Relaxed crystal structures

PdTe4 (P4/mmm), relaxed in r2SCAN+rVV10:
{"group": "P4/mmm", "cell": {"a": 4.486, "c": 7.053}, "sites": [["Pd", "1a", 0, 0, 0], ["Te", "4i", 0, 0.5, 0.2597]]}

PdTe4 (C2/m), relaxed in r2SCAN+rVV10:
{"group": "C2/m", "cell": {"a": 12.725, "b": 4.158, "c": 5.215, "beta": 104.18}, "sites": [["Pd", "2a", 0, 0, 0], ["Te", "4i", 0.184, 0, 0.8154], ["Te", "4i", 0.5824, 0, 0.3454]]}

PdTe4 (P21/c), relaxed in r2SCAN+rVV10:
{"group": "P2_1/c", "cell": {"a": 6.737, "b": 6.393, "c": 6.538, "beta": 90.81}, "sites": [["Pd", "2a", 0, 0, 0], ["Te", "4e", 0.3713, 0.4176, 0.3558], ["Te", "4e", 0.1317, 0.6215, 0.8763]]}

PdTe4 (P-3m1), relaxed in r2SCAN+rVV10:
{"group": "P-3m1", "cell": {"a": 4.118, "c": 27.744}, "sites": [["Pd", "1a", 0, 0, 0], ["Pd", "2c", 0, 0, 0.1827], ["Te", "2d", "1/3", "2/3", 0.0481], ["Te", "2d", "2/3", "1/3", 0.1348], ["Te", "2d", "1/3", "2/3", 0.2314], ["Te", "2d", "2/3", "1/3", 0.3169], ["Te", "2c", 0, 0, 0.3869], ["Te", "2d", "1/3", "2/3", 0.4576]]}

PdTe4 (C2), relaxed in r2SCAN+rVV10:
{"group": "C2", "cell": {"a": 7.181, "b": 4.145, "c": 147.147, "beta": 91.32}, "sites": [["Pd", "4c", 0.5079, -0.0437, 0.0171], ["Pd", "4c", 0.5237, -0.0446, 0.0513], ["Pd", "4c", 0.5395, -0.0451, 0.0855], ["Pd", "4c", 0.5553, -0.0442, 0.1196], ["Pd", "4c", 0.5705, -0.042, 0.1538], ["Pd", "4c", 0.5831, -0.0394, 0.188], ["Pd", "4c", 0.5934, -0.0315, 0.2221], ["Pd", "4c", 0.6076, 0, 0.2563], ["Te", "4c", 0.1703, -0.0438, 0.0081], ["Te", "4c", 0.1861, -0.0449, 0.0423], ["Te", "4c", 0.202, -0.0449, 0.0765], ["Te", "4c", 0.2177, -0.0434, 0.1107], ["Te", "4c", 0.2323, -0.041, 0.1448], ["Te", "4c", 0.2439, -0.0379, 0.179], ["Te", "4c", 0.2545, -0.0257, 0.2132], ["Te", "4c", 0.272, 0.0145, 0.2474], ["Te", "4c", 0.8455, -0.0436, 0.0261], ["Te", "4c", 0.8613, -0.0446, 0.0603], ["Te", "4c", 0.8771, -0.0456, 0.0944], ["Te", "4c", 0.8931, -0.0452, 0.1286], ["Te", "4c", 0.9091, -0.0428, 0.1628], ["Te", "4c", 0.9223, -0.0415, 0.197], ["Te", "4c", 0.9304, -0.0412, 0.2312], ["Te", "4c", 0.9402, -0.0262, 0.2656], ["Te", "4c", 0.2688, 0.1249, 0.2812], ["Te", "4c", 0.5573, 0.1335, 0.295], ["Te", "4c", 0.919, 1.0636, 0.3088], ["Te", "4c", 0.2811, 0.1436, 0.3233], ["Te", "4c", 0.5673, 0.1486, 0.3373], ["Te", "4c", 0.9334, 1.0718, 0.3514], ["Te", "4c", 0.2992, 0.1507, 0.3657], ["Te", "4c", 0.5854, 0.1526, 0.3798], ["Te", "4c", 0.9517, 1.0735, 0.3939], ["Te", "4c", 0.3181, 0.153, 0.4081], ["Te", "4c", 0.6044, 0.1539, 0.4222], ["Te", "4c", 0.9709, 1.0741, 0.4363], ["Te", "4c", 0.3374, 0.154, 0.4505], ["Te", "4c", 0.6237, 0.1544, 0.4646], ["Te", "4c", 0.9903, 1.0744, 0.4788], ["Te", "4c", 0.3568, 0.1544, 0.4929]]}

PdTe4 (R-3m), relaxed in r2SCAN+rVV10:
{"group": "R-3m", "cell": {"a": 4.18, "c": 26.61}, "sites": [["Pd", "3a", 0, 0, 0], ["Te", "6c", 0, 0, 0.2023], ["Te", "6c", 0, 0, 0.3845]]}

PdTe4 (P21/m), relaxed in r2SCAN+rVV10:
{"group": "P2_1/m", "cell": {"a": 12.799, "b": 4.122, "c": 5.243, "beta": 103.6}, "sites": [["Pd", "2e", 0.1419, 0.75, 0.0811], ["Te", "2e", 0.0511, 0.25, 0.7657], ["Te", "2e", 0.2214, 0.25, 0.4144], ["Te", "2e", 0.324, 0.75, 0.8917], ["Te", "2e", 0.4488, 0.25, 0.2904]]}

PdTe4 (P1), relaxed in r2SCAN+rVV10:
{"group": "P1", "cell": {"a": 8.075, "b": 8.08, "c": 31.443, "alpha": 87.93, "beta": 93.32, "gamma": 120.29}, "sites": [["Pd", "1a", 0, 0, 0], ["Pd", "1a", 0.5008, 0.0014, 0.0004], ["Pd", "1a", -0.0003, 0.499, -0.0001], ["Pd", "1a", 0.4992, 0.5014, 0.0007], ["Pd", "1a", 0.0364, 0.0064, 0.165], ["Pd", "1a", 0.5297, -0.0144, 0.1649], ["Pd", "1a", 0.0293, 0.4955, 0.1676], ["Pd", "1a", 0.539, 0.4951, 0.1656], ["Pd", "1a", -0.0338, 0.0104, 0.8369], ["Pd", "1a", 0.464, -0.0074, 0.8349], ["Pd", "1a", -0.0366, 0.5044, 0.8345], ["Pd", "1a", 0.4694, 0.4988, 0.8334], ["Te", "1a", 0.1772, 0.3322, 0.0445], ["Te", "1a", 0.6801, 0.3304, 0.0448], ["Te", "1a", 0.1717, 0.83, 0.0436], ["Te", "1a", 0.6755, 0.8329, 0.0441], ["Te", "1a", 0.2122, 0.3322, 0.2107], ["Te", "1a", 0.701, 0.3208, 0.2105], ["Te", "1a", 0.2177, 0.8277, 0.2121], ["Te", "1a", 0.7133, 0.8277, 0.2088], ["Te", "1a", 0.1478, 0.3464, 0.8792], ["Te", "1a", 0.6354, 0.3224, 0.8768], ["Te", "1a", 0.1421, 0.8363, 0.8782], ["Te", "1a", 0.6477, 0.8258, 0.8798], ["Te", "1a", 0.328, 0.1722, 0.9569], ["Te", "1a", 0.826, 0.1673, 0.9559], ["Te", "1a", 0.3209, 0.6707, 0.9563], ["Te", "1a", 0.8201, 0.668, 0.9562], ["Te", "1a", 0.3574, 0.1608, 0.1222], ["Te", "1a", 0.8481, 0.1716, 0.1204], ["Te", "1a", 0.3525, 0.648, 0.1238], ["Te", "1a", 0.8699, 0.6782, 0.1224], ["Te", "1a", 0.2753, 0.1631, 0.7883], ["Te", "1a", 0.7864, 0.1718, 0.7912], ["Te", "1a", 0.2913, 0.667, 0.7907], ["Te", "1a", 0.7992, 0.682, 0.7908], ["Te", "1a", 0.069, 0.0544, 0.2873], ["Te", "1a", 0.4534, 0.8015, 0.2872], ["Te", "1a", 0.8695, 0.5088, 0.2935], ["Te", "1a", 0.9085, 0.1547, 0.35], ["Te", "1a", 0.2354, 0.819, 0.3515], ["Te", "1a", 0.5803, 0.4747, 0.3428], ["Te", "1a", 0.9052, 0.8817, 0.4109], ["Te", "1a", 0.2461, 0.5382, 0.4096], ["Te", "1a", 0.5765, 0.2164, 0.4073], ["Te", "1a", 0.1842, 0.1384, 0.471], ["Te", "1a", 0.5087, 0.8091, 0.471], ["Te", "1a", 0.8505, 0.4742, 0.4693], ["Te", "1a", 0.9434, 0.1438, 0.5321], ["Te", "1a", 0.2602, 0.8073, 0.5302], ["Te", "1a", 0.6059, 0.4721, 0.5295], ["Te", "1a", 0.9489, 0.886, 0.5941], ["Te", "1a", 0.2859, 0.5509, 0.5935], ["Te", "1a", 0.6137, 0.2022, 0.5896], ["Te", "1a", 0.2608, 0.1764, 0.6498], ["Te", "1a", 0.5306, 0.8186, 0.6559], ["Te", "1a", 0.8818, 0.4645, 0.6513], ["Te", "1a", 1.0538, 0.2169, 0.7149], ["Te", "1a", 0.2806, 0.8525, 0.7059], ["Te", "1a", 0.6172, 0.4226, 0.7104]]}

PdTe4 (P-3m1), no spin, relaxed in r2SCAN+rVV10:
{"group": "P-3m1", "cell": {"a": 4.11, "c": 141.851}, "sites": [["Pd", "1a", 0, 0, 0], ["Pd", "2c", 0, 0, 0.0358], ["Pd", "2c", 0, 0, 0.0715], ["Pd", "2c", 0, 0, 0.1073], ["Pd", "2c", 0, 0, 0.1431], ["Pd", "2c", 0, 0, 0.1788], ["Pd", "2c", 0, 0, 0.2146], ["Pd", "2c", 0, 0, 0.2504], ["Te", "2d", "1/3", "2/3", 0.0095], ["Te", "2d", "1/3", "2/3", 0.0452], ["Te", "2d", "1/3", "2/3", 0.081], ["Te", "2d", "1/3", "2/3", 0.1168], ["Te", "2d", "1/3", "2/3", 0.1526], ["Te", "2d", "1/3", "2/3", 0.1883], ["Te", "2d", "1/3", "2/3", 0.224], ["Te", "2d", "1/3", "2/3", 0.2598], ["Te", "2d", "2/3", "1/3", 0.0263], ["Te", "2d", "2/3", "1/3", 0.0621], ["Te", "2d", "2/3", "1/3", 0.0979], ["Te", "2d", "2/3", "1/3", 0.1336], ["Te", "2d", "2/3", "1/3", 0.1694], ["Te", "2d", "2/3", "1/3", 0.2051], ["Te", "2d", "2/3", "1/3", 0.241], ["Te", "2c", 0, 0, 0.291], ["Te", "2c", 0, 0, 0.3368], ["Te", "2c", 0, 0, 0.3833], ["Te", "2c", 0, 0, 0.4299], ["Te", "2c", 0, 0, 0.4766], ["Te", "2d", "2/3", "1/3", 0.2776], ["Te", "2d", "2/3", "1/3", 0.3235], ["Te", "2d", "2/3", "1/3", 0.37], ["Te", "2d", "2/3", "1/3", 0.4167], ["Te", "2d", "2/3", "1/3", 0.4634], ["Te", "2d", "1/3", "2/3", 0.3044], ["Te", "2d", "1/3", "2/3", 0.3501], ["Te", "2d", "1/3", "2/3", 0.3965], ["Te", "2d", "1/3", "2/3", 0.4432], ["Te", "2d", "1/3", "2/3", 0.4899]]}

PdTe4 (C2/c), relaxed in r2SCAN+rVV10:
{"group": "C2/c", "cell": {"a": 7.964, "b": 11.993, "c": 6.725, "beta": 108.11}, "sites": [["Pd", "4e", 0, 0.9292, 0.25], ["Te", "8f", 0.2615, 0.4412, 0.866], ["Te", "8f", 0.2587, 0.7951, 0.2037]]}

PdTe4 (P2/m), relaxed in r2SCAN+rVV10:
{"group": "P2/m", "cell": {"a": 5.149, "b": 4.112, "c": 39.411, "beta": 91.15}, "sites": [["Pd", "1a", 0, 0, 0], ["Pd", "1f", 0, 0.5, 0.5], ["Pd", "2m", -0.001, 0, 0.7946], ["Pd", "2m", 0.0062, 0, 0.5904], ["Te", "2m", 0.2441, 0, 0.4704], ["Te", "2m", 0.2766, 0, 0.2647], ["Te", "2m", 0.2762, 0, 0.0592], ["Te", "2m", 0.2768, 0, 0.8538], ["Te", "2m", 0.2858, 0, 0.6498], ["Te", "2n", -0.0001, 0.5, 0.8973], ["Te", "2n", 0.0015, 0.5, 0.6922], ["Te", "2n", 0.2877, 0.5, 0.3859], ["Te", "2n", 0.2859, 0.5, 0.5635], ["Te", "2n", 0.2989, 0.5, 0.1805], ["Te", "2n", 0.2982, 0.5, 0.975], ["Te", "2n", 0.2961, 0.5, 0.7695]]}
